Relaxed point defects in IBrO2Na6 (Fm-3m)

Each is one defect in a periodic cell, named by the atoms that it adds and removes. Nearby atoms may have rearranged, and its site needn't be the most stable one. Unless it was free, the lattice is the bulk crystal's, which may come from another functional.

One O vacancy (Br6I6Na36O11, charge +2), loosely relaxed in r2SCAN+rVV10:
59
Lattice="9.1579 -4.5789 4.5789 9.1579 4.5789 -4.5789 4.5789 9.1579 4.5789" pbc="T T T"
I 9.232 4.655 -4.5
O 6.865 2.298 -2.288
Na 11.449 4.29 -2.3
Br 9.347 4.786 -0.212
Br 13.53 8.956 -0.21
I 13.639 4.671 -0.091
I 9.228 9.071 -0.081
I 9.153 -0.004 0.002
Br 13.738 0 0.002
Na 11.458 2.216 -0.001
Na 6.94 2.3 -0.016
Na 15.91 2.291 0.011
I 4.504 4.494 0.083
Br 4.374 0.213 0.21
Na 11.427 6.871 0.294
Na 11.494 0.002 2.198
O 16.025 6.824 2.25
O 6.869 -2.242 2.339
Na 6.944 0.004 2.3
Na 15.909 -0.004 2.28
Na 4.882 2.288 2.284
O 7.03 2.3 2.281
Na 9.238 2.293 2.289
O 11.451 2.294 2.293
Na 13.663 2.293 2.297
O 15.866 2.286 2.303
Na 18.01 2.292 2.291
Na 6.944 4.598 2.284
Na 15.927 4.576 2.311
O 6.862 6.873 2.291
Na 18.317 6.947 2.318
Na 16.037 9.079 2.293
O 16.001 11.3 2.265
Na 13.719 11.382 2.287
Na 18.316 11.37 2.304
Na 11.465 4.585 2.381
Na 9.135 6.883 2.363
O 11.416 6.896 2.441
Na 13.732 6.865 2.377
Na 11.446 9.18 2.359
Na 11.45 -2.296 4.288
Na 16.033 6.854 4.507
Na 6.95 2.274 4.581
Na 15.916 2.311 4.595
Na 11.476 2.378 4.587
I 9.16 4.587 4.581
Br 13.738 4.579 4.587
Na 6.853 6.796 4.562
Na 20.596 6.973 4.594
Na 11.453 6.856 4.66
Br 9.376 -0.212 4.802
O 16.044 6.851 6.724
Na 16.018 4.572 6.771
Na 13.737 6.859 6.795
Na 18.324 6.869 6.775
Na 11.464 0.298 6.876
O 11.465 2.443 6.894
Na 13.742 2.383 6.87
Na 11.449 4.66 6.889

One O vacancy (Br6I6Na36O11, charge +1, atomic moments summing to 0.2 μB), relaxed in r2SCAN+rVV10:
59
Lattice="9.1579 -4.5789 4.5789 9.1579 4.5789 -4.5789 4.5789 9.1579 4.5789" pbc="T T T"
I 9.184 4.611 -4.542
O 6.864 2.294 -2.289
Na 11.443 4.407 -2.289
Br 9.224 4.652 -0.068
Br 13.659 9.084 -0.082
I 9.16 -0.003 0.003
Br 13.734 0.001 0.002
Na 11.45 2.241 0.001
Na 6.92 2.307 -0.009
Na 15.965 2.288 0.005
I 4.547 4.546 0.028
I 13.696 4.617 -0.031
I 9.192 9.129 -0.029
Br 4.499 0.092 0.077
Na 11.432 6.884 0.18
Na 11.465 0.005 2.241
O 6.865 -2.268 2.315
Na 6.919 0 2.307
Na 15.962 -0.004 2.292
Na 4.751 2.293 2.291
O 6.946 2.295 2.289
Na 9.196 2.292 2.293
O 11.451 2.295 2.29
Na 13.702 2.298 2.296
O 15.948 2.291 2.296
Na 18.142 2.292 2.287
Na 6.914 4.59 2.28
Na 11.453 4.583 2.333
Na 15.979 4.585 2.3
O 6.865 6.872 2.287
Na 9.141 6.884 2.332
Na 13.732 6.87 2.339
O 16.022 6.851 2.273
Na 18.311 6.913 2.3
Na 16.026 9.12 2.29
Na 11.43 9.172 2.335
Na 13.723 11.398 2.28
O 16.012 11.373 2.277
Na 18.315 11.402 2.291
O 11.429 6.884 2.371
Na 11.449 -2.291 4.407
Na 16.029 6.863 4.544
Na 6.913 2.286 4.585
Na 11.466 2.339 4.579
Na 15.975 2.305 4.587
I 9.162 4.582 4.584
Br 13.733 4.583 4.584
Na 6.853 6.816 4.564
Na 11.445 6.878 4.623
Na 20.6 6.927 4.589
Br 9.231 -0.079 4.66
Na 16.028 4.574 6.818
Na 13.732 6.853 6.828
O 16.032 6.863 6.795
Na 18.32 6.869 6.818
Na 11.456 0.179 6.885
Na 13.744 2.339 6.867
O 11.454 2.369 6.879
Na 11.449 4.618 6.885

One Br vacancy (Br5I6Na36O12, charge -1), relaxed in r2SCAN+rVV10:
59
Lattice="9.1579 -4.5789 4.5789 9.1579 4.5789 -4.5789 4.5789 9.1579 4.5789" pbc="T T T"
O 6.858 2.305 -2.281
O 11.462 2.306 -2.281
Na 6.888 4.579 -2.292
Na 11.446 4.584 -2.286
Na 9.158 6.881 -2.278
O 11.434 6.859 -2.307
Na 11.534 9.16 -2.208
Na 2.305 2.303 -0.001
Na 6.872 2.294 -0.001
Na 11.427 2.287 -0.008
Na 16.026 2.295 -0.001
I 13.733 4.527 -0.007
Br 9.16 4.582 -0.001
Na 6.868 6.861 -0.001
Na 11.516 6.934 -0.004
Na 15.939 6.943 -0.004
Na 11.521 11.377 -0.006
I 9.159 0.006 0.052
Na 13.735 6.95 2.206
Na 11.519 9.158 2.207
Na 15.962 9.159 2.202
Na 13.74 11.377 2.212
O 6.872 -2.287 2.286
Na 9.16 -2.272 2.296
O 11.448 -2.284 2.284
Na 6.858 0.006 2.291
Na 11.449 0.005 2.292
O 6.882 2.278 2.275
Na 9.157 2.303 2.299
O 11.45 2.292 2.285
Na 13.738 2.284 2.275
O 16.025 2.293 2.285
Na 11.451 4.584 2.27
Na 16.02 4.586 2.277
O 6.883 6.884 2.27
Na 9.157 6.862 2.286
O 11.433 6.855 2.298
O 16.039 6.857 2.298
Na 18.315 6.86 2.282
Na 4.58 2.368 2.356
Na 6.799 4.581 2.355
Na 4.58 6.793 2.355
I 13.743 0.001 4.521
I 9.159 -4.518 4.575
Br 9.16 0.001 4.575
Na 11.453 2.288 4.577
I 9.211 4.575 4.571
Br 13.738 4.579 4.574
I 18.264 4.58 4.571
Na 6.801 6.799 4.573
Na 11.461 6.87 4.57
Na 16.014 6.876 4.57
Br 9.159 9.158 4.574
Br 18.318 9.16 4.574
O 11.433 2.304 6.849
Na 9.158 6.848 6.844
Na 18.321 6.852 6.842
Na 11.46 4.576 6.868
Na 16.018 4.578 6.869

One I vacancy (Br6I5Na36O12, charge -1), relaxed in r2SCAN+rVV10:
59
Lattice="9.1579 -4.5789 4.5789 9.1579 4.5789 -4.5789 4.5789 9.1579 4.5789" pbc="T T T"
Na 6.971 4.578 -2.382
Na 11.342 4.578 -2.398
O 11.452 6.873 -2.291
Na 16.128 2.189 -0.01
Na 6.888 2.306 -0.008
Na 11.426 2.296 -0.015
I 4.579 4.574 -0.007
I 13.736 4.563 -0.028
Na 11.434 6.841 -0.013
Br 13.738 9.071 -0.002
Br 9.156 4.575 0.078
Na 18.317 2.201 2.198
Na 13.735 11.54 2.181
Na 6.887 -0.007 2.29
Na 11.435 -0.002 2.294
Na 4.574 2.265 2.263
O 6.867 2.289 2.285
Na 9.157 2.297 2.3
O 11.449 2.291 2.281
Na 13.745 2.27 2.254
O 16.024 2.292 2.286
Na 6.855 4.585 2.311
Na 11.448 4.579 2.279
Na 16.04 4.569 2.26
O 6.873 6.863 2.276
Na 9.153 6.874 2.297
O 11.447 6.868 2.281
Na 13.737 6.855 2.278
O 16.028 6.865 2.283
Na 18.322 6.879 2.29
Na 11.463 9.163 2.27
Na 16.014 9.163 2.277
O 11.442 11.441 2.289
O 16.03 11.443 2.284
Na 4.579 6.954 2.374
Br 13.739 4.582 4.489
Na 11.348 -2.375 4.574
Br 9.158 0.085 4.566
Na 6.87 2.288 4.574
Na 11.462 2.315 4.578
Na 16.027 2.29 4.572
I 9.157 4.594 4.592
I 18.317 4.584 4.578
Na 11.461 6.863 4.576
Na 16.016 6.859 4.576
Na 6.781 6.964 4.569
Na 20.693 6.958 4.571
Br 9.234 9.15 4.579
I 13.738 9.157 4.577
Br 18.239 9.162 4.565
Na 11.449 -0.001 6.861
O 11.443 2.283 6.856
Na 9.158 6.87 6.858
O 11.444 6.873 6.855
O 16.033 6.875 6.856
Na 18.317 6.869 6.864
Na 11.54 4.579 6.954
Na 15.934 4.579 6.954
Na 13.739 6.771 6.96

One interstitial O atom (Br6I6Na36O13, charge -2), relaxed in r2SCAN+rVV10:
61
Lattice="9.1579 -4.5789 4.5789 9.1579 4.5789 -4.5789 4.5789 9.1579 4.5789" pbc="T T T"
O 11.5 6.948 -2.382
O 11.413 2.325 -2.266
Na 13.668 2.368 -2.289
Na 9.096 2.728 -2.19
Na 11.067 4.666 -2.25
O 8.936 4.894 -1.69
Na 7.504 6.264 -0.333
Na 2.356 2.218 -0.054
Na 15.971 2.364 -0.084
Na 11.121 6.601 -0.083
I 9.16 0.031 0.007
Na 7.078 2.527 -0.03
I 4.645 4.555 -0.033
I 13.659 4.62 -0.023
Na 15.985 6.858 0.012
Br 13.784 9.162 -0.032
Na 11.545 11.402 -0.029
Na 11.324 2.426 0.06
Br 9.307 4.377 1.047
Na 18.285 2.274 2.013
Na 16.11 0.045 2.052
O 15.922 2.427 2.124
Na 6.791 0.017 2.201
Na 13.707 6.921 2.203
Na 11.503 9.165 2.227
O 11.409 11.401 2.231
Na 11.538 -0.037 2.261
Na 4.564 2.248 2.274
O 6.839 2.242 2.325
Na 13.751 2.283 2.318
Na 2.34 4.577 2.31
O 6.906 6.829 2.272
O 11.462 6.895 2.284
O 16.001 6.898 2.281
Na 18.311 6.874 2.323
Na 15.951 9.223 2.29
Na 9.184 11.401 2.272
O 11.514 2.201 2.378
Na 6.864 4.553 2.409
Na 15.954 4.609 2.354
Na 9.168 6.853 2.388
Na 9.172 2.13 2.508
Na 11.557 4.558 2.481
Br 9.163 0.006 4.535
I 18.319 4.549 4.521
Br 13.677 4.682 4.54
Na 16.035 6.899 4.541
Br 9.163 9.126 4.527
Br 18.312 9.115 4.536
Na 11.459 2.216 4.611
Na 6.798 6.913 4.591
Na 11.425 6.923 4.554
I 9.146 4.578 4.786
Na 13.804 2.308 6.699
Na 16.004 4.514 6.688
O 11.463 2.274 6.849
Na 11.431 4.593 6.841
O 16.048 6.849 6.806
O 11.412 6.911 6.817
Na 13.735 6.887 6.802
I 13.747 4.589 8.805

One interstitial O atom (Br6I6Na36O13, charge -1, atomic moments summing to 0.8 μB), loosely relaxed in r2SCAN+rVV10:
61
Lattice="9.1579 -4.5789 4.5789 9.1579 4.5789 -4.5789 4.5789 9.1579 4.5789" pbc="T T T"
O 9.156 4.582 -2.363
Na 13.738 2.309 -2.271
Na 9.157 2.375 -2.293
Na 6.951 4.582 -2.293
Na 11.361 4.583 -2.296
Na 9.156 6.787 -2.294
O 11.498 6.931 -2.286
Na 11.446 9.172 -2.269
I 9.159 0.004 -0.004
Na 6.888 2.315 -0.004
Na 11.412 2.319 -0.002
Na 16.049 2.274 0.007
I 4.595 4.584 -0.009
I 13.719 4.579 0
Na 6.901 6.83 -0.01
Na 11.421 6.846 -0.006
Na 16.021 6.858 0.002
Br 13.762 9.167 0.006
Br 9.159 4.577 0.458
O 6.856 -2.265 2.276
O 11.451 -2.268 2.272
Na 13.731 -2.286 2.297
Na 6.854 0.007 2.28
Na 11.471 0.006 2.288
Na 4.583 2.292 2.293
O 6.862 2.279 2.301
Na 9.161 2.298 2.308
O 11.458 2.278 2.301
Na 13.731 2.288 2.288
O 15.97 2.35 2.29
Na 6.871 4.581 2.324
Na 11.445 4.579 2.313
Na 16.02 4.589 2.304
O 6.867 6.873 2.285
Na 9.156 6.861 2.312
O 11.457 6.879 2.298
Na 13.733 6.869 2.282
O 16.024 6.87 2.288
Na 18.313 6.865 2.289
Na 11.448 9.153 2.28
Na 16.02 9.153 2.284
O 11.394 11.394 2.297
O 16.077 11.395 2.302
Br 13.708 4.615 4.534
Na 11.422 -2.299 4.588
Br 9.152 0.021 4.551
Na 11.443 2.271 4.576
I 9.165 4.579 4.624
I 18.308 4.57 4.575
Na 6.839 6.903 4.592
Na 11.427 6.877 4.574
Na 16.041 6.87 4.572
Na 20.629 6.909 4.59
Br 9.15 9.146 4.572
Br 18.321 9.138 4.567
Na 13.734 2.281 6.832
Na 11.439 4.589 6.84
Na 16.041 4.586 6.83
Na 13.732 6.886 6.84
O 11.432 2.288 6.855
I 13.731 4.591 8.79

One interstitial Br atom (Br7I6Na36O12, charge +1), loosely relaxed in r2SCAN+rVV10:
61
Lattice="9.1579 -4.5789 4.5789 9.1579 4.5789 -4.5789 4.5789 9.1579 4.5789" pbc="T T T"
I 9.145 4.583 -4.549
O 6.869 2.296 -2.288
O 11.568 2.303 -2.279
Na 11.611 4.612 -2.35
O 11.469 6.872 -2.305
Na 9.466 2.688 -1.877
Br 14.145 8.751 -0.418
I 4.649 4.504 -0.081
Br 4.528 0.065 0.027
Na 11.674 2.197 0.012
Na 16.066 2.317 -0.016
I 13.774 4.547 -0.022
Br 9.094 4.632 0.019
Na 11.491 6.868 -0.015
Br 13.707 0.036 0.082
Na 6.904 2.252 0.058
Br 12.574 10.349 1.179
Na 18.288 6.772 2.088
Na 4.609 2.202 2.191
Na 6.959 4.543 2.199
Na 11.475 4.507 2.246
Na 9.127 6.703 2.222
Na 13.739 6.882 2.222
Na 16.03 9.146 2.237
Na 9.176 -2.283 2.299
Na 6.916 -0.053 2.281
Na 11.426 -0.027 2.271
Na 16.053 0.117 2.275
O 6.925 2.229 2.256
Na 9.213 2.239 2.275
O 11.49 2.243 2.256
Na 13.773 2.3 2.303
O 16.053 2.328 2.29
Na 18.345 2.34 2.293
Na 2.34 4.574 2.291
Na 16.006 4.587 2.312
Na 4.579 6.802 2.313
O 6.866 6.848 2.283
O 11.429 6.755 2.284
O 16.032 6.86 2.264
Na 11.042 8.858 2.665
Na 20.189 7.25 4.277
Na 6.956 2.155 4.541
Na 11.484 2.244 4.512
Na 15.986 6.849 4.547
Na 11.393 -2.261 4.57
Br 9.182 -0.025 4.551
Na 16 2.336 4.58
I 9.189 4.547 4.55
Br 13.767 4.546 4.56
I 18.293 4.603 4.601
Na 11.562 6.672 4.568
Na 6.869 6.826 4.576
I 13.734 9.161 4.568
Na 11.556 4.57 6.699
O 11.438 2.284 6.755
Na 9.24 6.832 6.827
O 11.497 6.829 6.838
Na 15.988 4.555 6.862
O 15.995 6.85 6.853
Na 18.201 6.858 6.856

One interstitial Br atom (Br7I6Na36O12, charge -1), loosely relaxed in r2SCAN+rVV10:
61
Lattice="9.1579 -4.5789 4.5789 9.1579 4.5789 -4.5789 4.5789 9.1579 4.5789" pbc="T T T"
Na 11.576 4.598 -2.546
O 11.495 6.93 -2.405
Na 13.718 2.246 -2.212
Br 9.104 4.685 -1.532
Na 16.02 2.372 -0.074
Na 7.147 6.602 -0.082
Na 11.209 6.629 -0.053
I 9.157 0.057 -0.014
Na 7.118 2.537 -0.034
Na 11.183 2.558 0.004
I 4.648 4.565 -0.043
I 13.66 4.605 -0.03
Na 15.993 6.847 0.017
Br 13.749 9.17 -0.02
Br 9.203 4.484 1.444
Na 15.845 0.006 1.992
Na 18.314 2.508 1.993
Na 13.734 11.354 2.062
Na 6.77 0.013 2.187
Na 11.554 -0.011 2.165
Na 13.735 2.298 2.244
O 15.967 2.363 2.174
Na 13.724 6.953 2.223
Na 11.449 9.16 2.249
O 11.407 11.405 2.197
O 16.042 11.434 2.246
O 6.855 -2.247 2.251
O 6.818 2.239 2.325
O 11.504 2.219 2.33
Na 4.578 2.289 2.25
Na 2.388 4.576 2.328
Na 15.908 4.591 2.342
Na 18.316 6.822 2.301
O 6.854 6.885 2.253
O 11.48 6.916 2.302
O 16.006 6.862 2.288
Na 9.161 11.368 2.279
Na 9.158 6.966 2.441
Na 16.06 9.167 2.36
Na 9.156 2.074 2.505
Na 6.745 4.567 2.479
Na 11.611 4.576 2.516
Na 11.471 -2.261 4.487
Br 9.156 -0.002 4.543
I 18.307 4.53 4.523
Br 13.735 4.641 4.544
Na 6.867 6.876 4.539
Na 16.024 6.876 4.54
Na 20.62 6.851 4.511
Br 18.313 9.108 4.543
Br 9.144 9.157 4.527
Na 11.444 2.208 4.577
Na 11.423 6.9 4.569
I 9.14 4.561 4.889
Na 13.761 2.339 6.705
Na 15.994 4.573 6.723
O 11.463 2.256 6.83
Na 11.458 4.583 6.833
Na 13.734 6.932 6.785
O 16.039 6.879 6.794
I 13.744 4.612 8.76

One interstitial I atom (Br6I7Na36O12, charge +1), loosely relaxed in r2SCAN+rVV10:
61
Lattice="9.1579 -4.5789 4.5789 9.1579 4.5789 -4.5789 4.5789 9.1579 4.5789" pbc="T T T"
O 6.913 2.308 -2.306
O 11.475 6.779 -2.253
Na 9.152 2.229 -2.215
O 11.394 2.232 -2.203
Na 11.521 4.516 -2.194
Na 13.552 2.151 -2.145
Na 9.202 6.722 -2.114
Na 11.494 8.996 -2.148
Br 4.607 0.004 0.015
I 9.131 0.03 -0.002
Na 2.369 2.19 0.043
Na 6.919 2.369 -0.009
I 4.651 4.531 0.044
I 13.705 4.585 0.033
Na 11.473 6.818 0.014
Na 16.035 6.87 0.029
Br 13.776 9.072 0.039
Br 13.558 -0.04 0.066
Na 11.42 2.269 0.091
Br 9.203 4.545 0.097
I 9.225 9.142 0.054
Na 6.906 6.808 0.163
I 13.967 13.475 0.248
Na 16.08 3.009 0.553
Na 9.56 -1.951 2.124
Na 11.719 -0.012 2.206
Na 6.755 0.186 2.189
O 11.466 6.865 2.236
Na 11.515 9.177 2.188
O 11.635 -2.293 2.326
Na 16.011 0.035 2.261
Na 4.598 2.318 2.319
Na 9.163 2.302 2.304
O 6.882 2.351 2.306
Na 6.921 4.576 2.333
Na 11.434 4.566 2.297
Na 9.171 6.864 2.278
Na 13.769 6.874 2.287
O 16.081 6.855 2.309
Na 18.356 6.854 2.318
Na 15.992 9.114 2.327
O 11.469 2.265 2.398
O 6.894 6.846 2.387
Na 6.908 9.141 2.367
Na 9.267 11.374 2.361
O 16.054 2.334 2.544
Na 13.745 2.357 2.497
Na 4.631 6.645 2.483
Na 16.048 4.655 2.671
Br 9.096 -0.047 4.42
Na 11.346 7.024 4.394
Na 11.276 1.627 4.533
Br 13.927 4.821 4.5
Na 20.588 6.94 4.535
I 9.149 4.576 4.599
Na 16.218 6.918 4.598
Na 6.955 6.79 4.655
Na 11.746 3.848 5.729
O 11.061 7.174 6.562
O 11.482 2.029 6.796
I 11.958 5.814 7.68

One interstitial I atom (Br6I7Na36O12, charge -1), loosely relaxed in r2SCAN+rVV10:
61
Lattice="9.1579 -4.5789 4.5789 9.1579 4.5789 -4.5789 4.5789 9.1579 4.5789" pbc="T T T"
Na 11.303 4.638 -2.319
O 11.404 6.894 -2.317
Na 11.456 9.206 -2.182
Na 7.197 4.603 -2.106
Na 11.536 2.203 -0.127
Na 15.852 2.162 -0.08
I 13.707 4.57 -0.087
Na 11.417 6.851 -0.065
Na 6.832 2.28 -0.033
Br 9.175 4.632 -0.035
Br 13.707 9.1 -0.034
I 4.53 4.604 0.484
Br 13.865 -0.185 1.812
Na 15.781 9.179 1.925
Na 18.29 6.762 2.024
Na 9.151 2.335 2.147
Na 11.575 9.132 2.138
O 15.934 11.569 2.112
O 6.865 2.28 2.233
O 11.409 2.324 2.219
Na 18.309 2.446 2.168
Na 11.4 4.583 2.165
Na 15.998 4.6 2.24
Na 13.719 6.804 2.25
O 15.965 6.839 2.16
O 6.842 6.924 2.227
Na 9.134 6.916 2.174
O 11.437 6.875 2.19
Na 13.722 11.414 2.177
Na 6.936 0.029 2.265
Na 4.556 2.257 2.283
Na 13.73 2.413 2.339
O 16.079 2.368 2.267
Na 6.87 4.6 2.261
O 11.525 11.34 2.304
Na 11.299 0 2.367
Na 4.53 6.863 2.392
Na 9.133 11.089 2.466
I 18.194 9.318 3.309
I 9.145 4.611 4.225
Br 9.151 0.025 4.509
Na 6.863 2.26 4.485
Na 11.468 2.266 4.517
Na 15.952 2.298 4.538
Br 13.701 4.589 4.473
I 18.285 4.628 4.532
Na 11.449 6.918 4.451
Na 6.861 6.981 4.464
Na 16.195 7.071 4.521
Br 9.137 9.178 4.527
I 13.777 9.165 4.507
Na 11.428 -2.247 4.554
Na 20.309 7.173 4.597
Na 9.128 7.174 6.526
Na 11.573 4.624 6.566
Na 15.865 4.588 6.725
O 11.473 6.958 6.71
O 11.424 2.318 6.817
Na 13.711 6.897 6.786
O 15.942 6.804 6.858
I 13.665 4.635 9.092

Br in place of one O atom (Br7I6Na36O11, charge +1), relaxed in r2SCAN+rVV10:
60
Lattice="9.1579 -4.5789 4.5789 9.1579 4.5789 -4.5789 4.5789 9.1579 4.5789" pbc="T T T"
I 9.172 4.605 -4.552
O 6.86 2.295 -2.294
Na 11.443 4.238 -2.305
Br 11.452 6.864 -2.288
Br 9.192 4.634 -0.056
Br 13.679 9.119 -0.055
I 9.157 0.005 -0.006
Br 4.521 0.05 0.038
Na 11.448 2.213 -0.001
Na 6.98 2.321 -0.019
Na 15.925 2.288 0.009
I 4.556 4.552 0.021
I 13.698 4.604 -0.027
I 9.179 9.137 -0.027
Na 11.424 6.878 0.339
Na 11.462 0.009 2.21
O 16.022 6.82 2.25
Na 13.713 11.338 2.246
O 6.864 -2.254 2.339
Na 6.968 -0.003 2.325
Na 15.932 -0.009 2.284
Na 4.922 2.283 2.284
O 7.044 2.295 2.28
Na 9.242 2.293 2.289
O 11.455 2.293 2.289
Na 13.663 2.291 2.287
O 15.859 2.282 2.298
Na 17.983 2.285 2.288
Na 6.974 4.593 2.251
Na 15.936 4.572 2.296
O 6.857 6.87 2.282
Na 18.309 6.946 2.3
Na 16.002 9.066 2.259
O 16.007 11.272 2.271
Na 18.314 11.364 2.298
Na 11.454 4.581 2.381
Na 9.127 6.909 2.395
Na 13.732 6.866 2.369
Na 11.398 9.18 2.393
O 11.424 6.885 2.464
Na 11.442 -2.299 4.244
Na 16.033 6.86 4.496
Br 9.215 -0.051 4.63
Na 6.976 2.255 4.577
Na 15.934 2.294 4.59
Na 11.461 2.368 4.576
I 9.154 4.587 4.58
Br 13.734 4.578 4.586
Na 6.82 6.753 4.554
Na 20.597 6.952 4.591
Br 18.314 9.149 4.577
Na 11.418 6.906 4.672
O 16.03 6.861 6.7
Na 16.017 4.569 6.779
Na 13.729 6.855 6.785
Na 18.321 6.873 6.784
Na 11.46 0.33 6.876
Na 13.743 2.382 6.868
O 11.452 2.454 6.878
Na 11.448 4.66 6.878

Br in place of one Na atom (Br7I6Na35O12, charge -1, atomic moments summing to 0.9 μB), loosely relaxed in r2SCAN+rVV10:
60
Lattice="9.1579 -4.5789 4.5789 9.1579 4.5789 -4.5789 4.5789 9.1579 4.5789" pbc="T T T"
O 6.903 2.328 -2.277
O 11.445 2.303 -2.3
Na 13.74 2.317 -2.253
Na 7.005 4.637 -2.298
Na 11.338 4.623 -2.295
Br 9.157 6.833 -2.292
O 11.825 6.855 -2.289
Na 4.579 2.35 -2.214
Na 7.017 6.84 -0.077
Na 11.323 6.849 -0.06
Na 6.921 2.309 -0.002
Na 11.416 2.3 -0.007
Na 16.168 2.288 0.049
I 4.579 4.565 -0.01
I 13.738 4.569 -0.006
Br 13.786 9.155 0.03
Na 11.448 11.444 -0.003
Br 9.17 4.347 0.219
I 9.157 9.349 0.201
Na 4.58 6.779 2.2
O 6.905 6.841 2.236
O 6.876 -2.307 2.306
O 11.415 -2.286 2.334
Na 6.896 -0.016 2.304
Na 11.396 -0.011 2.316
Na 4.766 2.292 2.291
O 6.931 2.277 2.289
Na 9.154 2.282 2.287
O 11.38 2.278 2.287
Na 13.547 2.286 2.291
O 15.647 2.285 2.275
Na 16.149 4.512 2.283
Na 20.445 4.5 2.266
Na 6.922 4.567 2.26
Na 11.404 4.574 2.276
Na 13.735 6.818 2.257
O 16.028 6.837 2.294
Na 9.175 6.895 2.289
O 11.444 6.866 2.263
Na 18.298 6.868 2.324
Na 6.864 9.145 2.29
Na 16.021 9.15 2.287
Na 11.465 9.17 2.292
Na 13.751 11.447 2.268
Br 9.145 0.209 4.352
I 4.579 8.953 4.379
I 13.737 9.117 4.547
Br 18.264 9.148 4.54
Na 11.298 -2.291 4.645
Na 11.396 2.248 4.575
Na 6.9 2.261 4.582
I 9.155 4.602 4.616
Br 13.687 4.605 4.58
Na 6.872 6.855 4.553
Na 11.446 6.864 4.574
Na 16.013 6.874 4.596
Br 9.206 9.111 4.576
O 11.411 2.232 6.85
Na 11.439 4.548 6.858
Na 13.729 6.828 6.857

I in place of one O atom (Br6I7Na36O11, charge +1), loosely relaxed in r2SCAN+rVV10:
60
Lattice="9.1579 -4.5789 4.5789 9.1579 4.5789 -4.5789 4.5789 9.1579 4.5789" pbc="T T T"
O 6.857 2.297 -2.297
Na 11.407 4.142 -2.315
I 11.461 6.865 -2.289
Br 4.547 0.023 0.013
I 18.316 0.017 0.007
Na 11.448 2.183 -0.002
Na 7.013 2.345 -0.027
Na 15.906 2.286 0.015
I 4.571 4.569 0.001
Br 9.17 4.607 -0.03
I 13.71 4.577 -0.005
Br 13.7 9.149 -0.024
Na 11.418 6.889 0.43
Na 11.469 0.007 2.187
Na 7.018 4.601 2.236
O 16.025 6.804 2.238
Na 15.978 9.032 2.238
Na 13.7 11.302 2.221
Na 15.92 -0.013 2.285
Na 5.015 2.287 2.283
O 7.099 2.3 2.277
Na 9.268 2.293 2.284
O 11.461 2.291 2.286
Na 13.651 2.289 2.291
O 15.819 2.277 2.303
Na 17.906 2.295 2.27
Na 15.895 4.566 2.297
O 6.858 6.871 2.284
Na 18.311 6.97 2.301
O 16.003 11.212 2.271
Na 18.312 11.35 2.307
O 6.862 -2.239 2.356
Na 7.005 0.003 2.357
Na 11.457 4.579 2.385
Na 9.125 6.926 2.434
Na 13.733 6.851 2.385
Na 11.376 9.187 2.434
O 11.426 6.885 2.522
Na 11.443 -2.288 4.16
Na 6.802 6.726 4.548
Na 16.044 6.846 4.466
Br 9.199 -0.023 4.601
Na 7.008 2.239 4.576
Na 15.918 2.292 4.596
Na 11.472 2.395 4.57
I 9.164 4.587 4.591
Br 13.727 4.586 4.59
I 18.317 4.576 4.568
Na 20.599 6.983 4.591
Br 18.31 9.149 4.574
I 13.74 9.151 4.576
Na 11.402 6.929 4.707
O 16.025 6.86 6.648
Na 16.007 4.562 6.756
Na 13.72 6.84 6.775
Na 18.325 6.873 6.761
Na 11.456 0.421 6.875
Na 13.745 2.395 6.861
O 11.451 2.51 6.873
Na 11.454 4.69 6.887

I in place of one Na atom (Br6I7Na35O12, charge +2), loosely relaxed in r2SCAN+rVV10:
60
Lattice="9.1579 -4.5789 4.5789 9.1579 4.5789 -4.5789 4.5789 9.1579 4.5789" pbc="T T T"
O 6.871 2.272 -2.27
Na 13.736 2.299 -2.282
Na 6.95 4.523 -2.276
Na 11.373 4.518 -2.282
I 9.157 6.847 -2.285
O 11.332 6.867 -2.285
Na 16.095 2.299 -0.066
Br 13.655 9.083 -0.064
Na 6.873 2.278 0.035
Na 11.434 2.292 0.016
I 4.581 4.571 0.001
I 13.738 4.583 -0.006
Br 4.501 0.065 0.076
Br 13.81 0.072 0.063
Na 6.944 6.859 0.057
Na 11.372 6.863 0.066
I 9.158 9.366 0.211
Br 9.13 4.318 0.261
O 11.438 -2.271 2.27
Na 13.733 -2.235 2.343
Na 6.873 0.021 2.292
Na 11.435 0.031 2.278
Na 4.568 2.277 2.289
O 6.816 2.286 2.294
Na 9.152 2.296 2.292
O 11.492 2.296 2.286
Na 13.748 2.289 2.277
O 16.14 2.296 2.284
Na 6.865 4.545 2.308
Na 11.44 4.566 2.304
Na 16.102 4.645 2.285
Na 20.529 4.639 2.28
O 6.872 6.847 2.307
O 11.434 6.861 2.312
Na 13.735 6.86 2.279
O 16.034 6.892 2.279
Na 18.31 6.933 2.291
Na 11.442 9.149 2.331
Na 16.022 9.159 2.287
Na 13.732 11.383 2.294
O 16.012 11.428 2.299
Na 9.156 6.872 2.354
Br 9.178 0.27 4.317
Na 11.362 -2.279 4.521
Na 11.448 2.309 4.55
Br 13.81 4.517 4.509
Na 6.875 2.304 4.559
I 9.155 4.604 4.598
Na 6.863 6.835 4.588
Na 11.445 6.869 4.578
Na 16.018 6.908 4.567
Na 20.604 6.87 4.576
I 13.732 9.142 4.565
Na 13.733 2.216 6.794
O 11.437 2.31 6.848
Na 11.446 4.593 6.835
O 11.458 6.881 6.846
Na 13.735 6.872 6.804
Na 16.019 4.576 6.868
I 13.734 4.375 8.951
